Relaxed structures from a DFT study of Si on Ga's site next to a vacancy of Ga in GaN (P63mc)

They can include metastable forms, forms that only their symmetry keeps from distorting, and reference structures, such as a clean host or a free molecule. Many lattices were held, and may come from another functional. Learned potentials proposed many of the starting structures, and made any amorphous part.

A supercell with the defect (76 Ga, 78 N and 1 Si atoms, net moment 2 μB), relaxed in HSE06:
155
Lattice="11.1438 -2.7574 5.1846 -1.592 -8.2721 10.3692 6.3679 -5.5148 -10.3692" pbc="T T T"
N 7.964 -6.453 -8.403
Ga 6.366 -7.356 -7.764
N 6.364 -7.353 -5.816
N 9.553 -7.359 -5.814
N 12.732 -7.348 -5.821
N 4.761 -4.612 -5.806
Ga 6.366 -9.192 -5.199
Ga 4.77 -6.438 -5.174
Ga 7.957 -6.436 -5.177
Ga 11.139 -6.43 -5.183
N 6.374 -9.19 -3.261
N 6.367 -3.673 -3.252
N 9.543 -9.194 -3.215
N 12.731 -9.194 -3.226
N 15.913 -9.21 -3.217
N 4.783 -6.449 -3.208
N 7.953 -6.442 -3.213
N 11.143 -6.435 -3.23
N 3.184 -3.679 -3.225
Ga 7.936 -10.095 -2.599
Ga 11.139 -10.114 -2.594
Ga 14.322 -10.117 -2.584
Ga 6.37 -7.378 -2.586
Ga 12.738 -7.354 -2.587
Ga 9.554 -7.348 -2.592
Ga 15.952 -7.346 -2.608
Ga 4.785 -4.598 -2.604
Ga 7.954 -4.591 -2.609
Ga 4.8 -10.087 -2.531
N 6.57 -12.997 -0.719
N 11.109 -10.105 -0.636
N 14.315 -10.117 -0.629
N 7.827 -10.014 -0.593
N 4.921 -9.854 -0.648
N 6.412 -7.458 -0.581
N 12.733 -7.356 -0.634
N 3.172 -7.338 -0.633
N 9.56 -7.343 -0.638
N 4.797 -4.621 -0.642
N 7.953 -4.603 -0.647
N 11.145 -4.595 -0.646
N 3.192 -1.855 -0.639
Ga 14.327 -11.954 0.012
Ga 7.942 -11.895 0.036
Ga 11.14 -11.943 0.006
Ga 3.252 -9.201 0
Si 6.34 -9.17 -0.022
Ga 9.534 -9.164 0.007
Ga 12.724 -9.193 0.003
Ga 4.774 -6.46 -0.004
Ga 7.978 -6.431 0.008
Ga 11.153 -6.429 0.001
Ga 14.333 -6.44 0
Ga 3.198 -3.696 -0.003
Ga 6.368 -3.673 -0.002
Ga 9.551 -3.682 -0.014
Ga 1.584 -0.972 0.035
N 6.374 -9.179 1.779
N 3.189 -9.19 1.95
N 4.778 -6.436 1.948
N 9.555 -3.68 1.938
N 9.55 -14.702 1.954
N 4.777 -11.983 2.041
N 14.337 -11.957 1.962
N 7.96 -11.943 1.962
N 11.147 -11.949 1.958
N 9.548 -9.188 1.952
N 12.734 -9.194 1.955
N 1.591 -6.436 1.957
N 7.966 -6.429 1.956
N 11.146 -6.434 1.955
N 3.191 -3.682 1.952
N 6.371 -3.673 1.954
Ga 4.773 -10.174 2.507
Ga 6.332 -12.864 2.576
Ga 9.552 -12.865 2.596
Ga 12.746 -12.868 2.594
Ga 7.95 -10.106 2.567
Ga 11.144 -10.111 2.593
Ga 14.325 -10.119 2.604
Ga 3.185 -7.362 2.587
Ga 6.368 -7.355 2.56
Ga 12.739 -7.356 2.594
Ga 9.556 -7.349 2.596
Ga 1.596 -4.598 2.588
Ga 4.781 -4.597 2.592
Ga 7.964 -4.589 2.594
Ga 11.145 -4.595 2.589
Ga 3.188 -1.843 2.599
Ga 6.369 -1.832 2.593
N 14.115 -15.758 4.464
N 9.568 -12.863 4.549
N 12.776 -12.859 4.548
N 1.596 -10.113 4.547
N 4.785 -10.096 4.512
N 7.948 -10.104 4.518
N 11.142 -10.109 4.545
N 6.366 -7.367 4.514
N 9.552 -7.357 4.546
N 12.738 -7.353 4.549
N 3.182 -7.35 4.543
N 1.595 -4.594 4.541
N 4.779 -4.597 4.549
N 7.954 -4.609 4.547
N 11.143 -4.607 4.546
N 6.389 -12.883 4.56
Ga 4.779 -11.949 5.134
Ga 12.717 -14.672 5.218
Ga 7.962 -11.95 5.175
Ga 11.167 -11.945 5.185
Ga 3.196 -9.195 5.168
Ga 6.357 -9.199 5.178
Ga 9.545 -9.198 5.176
Ga 12.734 -9.191 5.188
Ga 1.595 -6.428 5.177
Ga 4.778 -6.44 5.173
Ga 7.951 -6.448 5.177
Ga 11.145 -6.447 5.189
Ga 3.183 -3.681 5.189
Ga 6.37 -3.674 5.188
Ga 9.56 -3.725 5.221
N 7.962 -11.946 7.135
N 11.151 -11.949 7.139
N 3.179 -9.185 7.133
N 6.366 -9.192 7.134
N 9.548 -9.196 7.131
N 1.59 -6.417 7.14
N 4.774 -6.435 7.131
N 7.952 -6.44 7.131
N 11.143 -6.439 7.141
N 12.732 -14.708 7.151
Ga -0.012 -7.348 7.732
Ga 9.556 -12.866 7.768
Ga 12.749 -12.869 7.777
Ga 1.591 -10.111 7.772
Ga 4.77 -10.113 7.764
Ga 7.957 -10.11 7.774
Ga 11.143 -10.11 7.776
Ga 6.363 -7.355 7.775
Ga 9.546 -7.357 7.77
Ga 3.178 -7.347 7.773
N 4.764 -10.104 9.724
N 7.956 -10.108 9.732
N 11.14 -10.106 9.736
N 9.546 -7.353 9.723
N 3.163 -7.319 9.734
N 6.36 -7.347 9.729
Ga 11.148 -11.952 10.357
Ga 3.173 -9.177 10.368
Ga 6.357 -9.187 10.358
Ga 9.548 -9.182 10.37
N 11.141 -11.952 12.31
N 6.363 -9.187 12.309
N 9.55 -9.17 12.341
Ga 7.965 -10.103 12.916

A supercell with the defect (76 Ga, 78 N and 1 Si atoms), relaxed in HSE06:
155
Lattice="11.1438 -2.7574 5.1846 -1.592 -8.2721 10.3692 6.3679 -5.5148 -10.3692" pbc="T T T"
N 7.96 -6.433 -8.421
Ga 6.362 -7.351 -7.78
N 12.508 -7.472 -5.908
N 4.794 -4.594 -5.854
N 6.365 -7.359 -5.823
N 9.538 -7.348 -5.823
Ga 6.365 -9.194 -5.181
Ga 9.555 -9.188 -5.183
Ga 4.776 -6.42 -5.2
Ga 7.944 -6.429 -5.191
Ga 11.104 -6.4 -5.145
N 6.361 -9.198 -3.215
N 9.551 -9.189 -3.228
N 12.734 -9.194 -3.218
N 15.924 -9.191 -3.232
N 4.773 -6.435 -3.236
N 7.951 -6.434 -3.234
N 11.128 -6.427 -3.214
N 3.183 -3.676 -3.247
N 6.366 -3.676 -3.233
Ga 15.862 -7.326 -2.676
Ga 4.779 -10.14 -2.597
Ga 7.965 -10.109 -2.592
Ga 11.146 -10.105 -2.587
Ga 14.333 -10.101 -2.59
Ga 6.361 -7.353 -2.595
Ga 9.547 -7.351 -2.585
Ga 12.763 -7.327 -2.607
Ga 4.768 -4.595 -2.604
Ga 7.955 -4.597 -2.592
N 6.301 -12.78 -0.579
N 4.794 -10.276 -0.591
N 7.971 -10.106 -0.637
N 11.142 -10.113 -0.635
N 14.328 -10.11 -0.634
N 3.208 -7.394 -0.632
N 6.356 -7.381 -0.636
N 9.546 -7.351 -0.632
N 12.717 -7.363 -0.621
N 4.77 -4.599 -0.644
N 7.957 -4.604 -0.638
N 11.14 -4.59 -0.622
N 3.171 -1.822 -0.643
Si 4.783 -11.987 -0.019
Ga 7.968 -11.93 0.013
Ga 11.137 -11.949 -0.008
Ga 14.335 -11.946 -0.004
Ga 3.222 -9.237 0.039
Ga 6.381 -9.217 0.008
Ga 9.561 -9.185 0.005
Ga 12.736 -9.189 0.004
Ga 4.777 -6.437 0.004
Ga 7.954 -6.442 0.004
Ga 11.145 -6.434 0.007
Ga 14.328 -6.434 -0.046
Ga 3.18 -3.672 -0.002
Ga 6.365 -3.685 -0.01
Ga 9.548 -3.675 0.015
Ga 1.571 -0.913 -0.003
N 4.792 -11.951 1.782
N 9.55 -14.701 1.941
N 11.14 -11.953 1.944
N 6.369 -3.684 1.941
N 14.342 -11.963 1.958
N 7.964 -11.944 1.96
N 3.189 -9.197 1.965
N 6.37 -9.194 1.955
N 9.556 -9.191 1.959
N 12.74 -9.204 1.964
N 1.597 -6.438 1.956
N 4.776 -6.434 1.957
N 7.959 -6.433 1.959
N 11.144 -6.433 1.963
N 3.186 -3.674 1.956
N 9.55 -3.666 1.965
Ga 12.736 -12.883 2.549
Ga 6.375 -1.839 2.545
Ga 6.364 -12.868 2.563
Ga 9.554 -12.87 2.593
Ga 4.776 -10.121 2.569
Ga 7.967 -10.106 2.599
Ga 11.147 -10.116 2.597
Ga 14.334 -10.121 2.593
Ga 3.185 -7.358 2.598
Ga 12.741 -7.356 2.585
Ga 6.369 -7.35 2.596
Ga 9.556 -7.35 2.596
Ga 1.595 -4.598 2.595
Ga 4.779 -4.594 2.594
Ga 7.965 -4.588 2.594
Ga 11.138 -4.594 2.606
Ga 3.186 -1.835 2.591
N 14.626 -15.633 4.539
N 6.355 -12.861 4.518
N 9.539 -12.861 4.547
N 12.725 -12.635 4.467
N 4.779 -10.12 4.521
N 7.959 -10.105 4.549
N 12.748 -7.373 4.546
N 6.376 -7.343 4.549
N 9.554 -7.35 4.55
N 7.987 -4.566 4.549
N 1.585 -10.087 4.565
N 11.138 -10.105 4.552
N 3.186 -7.352 4.552
N 1.594 -4.597 4.554
N 4.778 -4.6 4.55
N 11.155 -4.619 4.554
Ga 4.765 -11.952 5.181
Ga 7.941 -11.942 5.18
Ga 11.096 -11.936 5.225
Ga 3.18 -9.196 5.178
Ga 6.364 -9.187 5.178
Ga 9.548 -9.182 5.19
Ga 12.749 -9.212 5.185
Ga 1.59 -6.436 5.191
Ga 4.777 -6.437 5.19
Ga 7.974 -6.416 5.187
Ga 11.156 -6.444 5.186
Ga 6.389 -3.71 5.219
Ga 9.581 -3.619 5.187
N 7.951 -11.95 7.134
N 3.188 -9.192 7.138
N 6.364 -9.189 7.133
N 9.55 -9.189 7.142
N 4.774 -6.433 7.145
N 7.959 -6.429 7.14
N 11.15 -6.438 7.141
N 12.71 -14.689 7.228
N 11.129 -11.939 7.154
N 1.584 -6.437 7.154
Ga 9.545 -12.864 7.796
Ga 12.722 -12.906 7.765
Ga 1.589 -10.113 7.764
Ga 4.776 -10.11 7.777
Ga 7.956 -10.111 7.772
Ga 11.145 -10.108 7.783
Ga 3.182 -7.356 7.773
Ga 6.37 -7.351 7.777
Ga -0.019 -7.338 7.785
Ga 9.553 -7.348 7.774
N 4.776 -10.11 9.735
N 7.957 -10.114 9.725
N 11.145 -10.105 9.733
N 3.168 -7.351 9.728
N 6.368 -7.357 9.739
N 9.553 -7.351 9.726
Ga 11.143 -11.941 10.382
Ga 3.177 -9.19 10.359
Ga 6.376 -9.199 10.372
Ga 9.55 -9.192 10.356
N 11.137 -11.933 12.348
N 6.386 -9.206 12.343
N 9.558 -9.188 12.294
Ga 7.994 -10.103 13.025
